Relaxed surfaces of BaSr3Se2Te2 (R-3m)

Miller indices refer to the conventional cell with roughly a = 9.3 Å, c = 22.9 Å. A slab's termination, or an adsorbate's site, needn't be the most stable one. Unless it was free, the lattice is the bulk crystal's, which may come from another functional.

A (11-20) slab (6 Ba, 12 Se, 18 Sr and 12 Te atoms), relaxed in r2SCAN:
48
Lattice="9.3358 0 0 0.045 13.1869 0 0 0 29.7774" pbc="T T F"
Te 2.147 9.887 7.797
Se 2.142 3.302 8.075
Sr 2.255 0.096 8.245
Sr 2.175 6.499 8.252
Ba 4.576 3.206 10.12
Te 4.759 6.593 10.146
Ba 4.735 9.991 10.067
Se 4.473 0.004 10.327
Te 9.215 0.004 10.29
Sr 0.265 3.373 10.433
Sr 0.162 9.808 10.395
Se 0.165 6.585 10.457
Te 7.018 3.299 12.493
Sr 7.161 6.663 12.489
Se 7.05 9.887 12.454
Sr 6.871 13.116 12.514
Sr 2.377 0.065 12.622
Se 2.464 3.293 12.606
Sr 2.398 6.529 12.619
Te 2.504 9.893 12.612
Te 9.242 0 14.889
Sr 4.669 3.216 14.889
Ba 0.128 3.387 14.889
Se 0.081 6.598 14.889
Te 4.828 6.595 14.889
Ba 9.275 9.805 14.889
Sr 4.9 9.959 14.889
Se 4.712 13.182 14.889
Sr 2.377 0.065 17.155
Se 2.464 3.293 17.172
Sr 2.398 6.529 17.159
Te 2.504 9.893 17.166
Te 7.018 3.299 17.285
Sr 7.161 6.663 17.289
Se 7.05 9.887 17.324
Sr 6.871 13.116 17.264
Sr 0.265 3.373 19.344
Se 0.165 6.585 19.321
Sr 0.162 9.808 19.382
Se 4.473 0.004 19.45
Te 9.215 0.004 19.487
Te 4.759 6.593 19.631
Ba 4.576 3.206 19.657
Ba 4.735 9.991 19.711
Sr 2.255 0.096 21.533
Sr 2.175 6.499 21.526
Se 2.142 3.302 21.702
Te 2.147 9.887 21.981
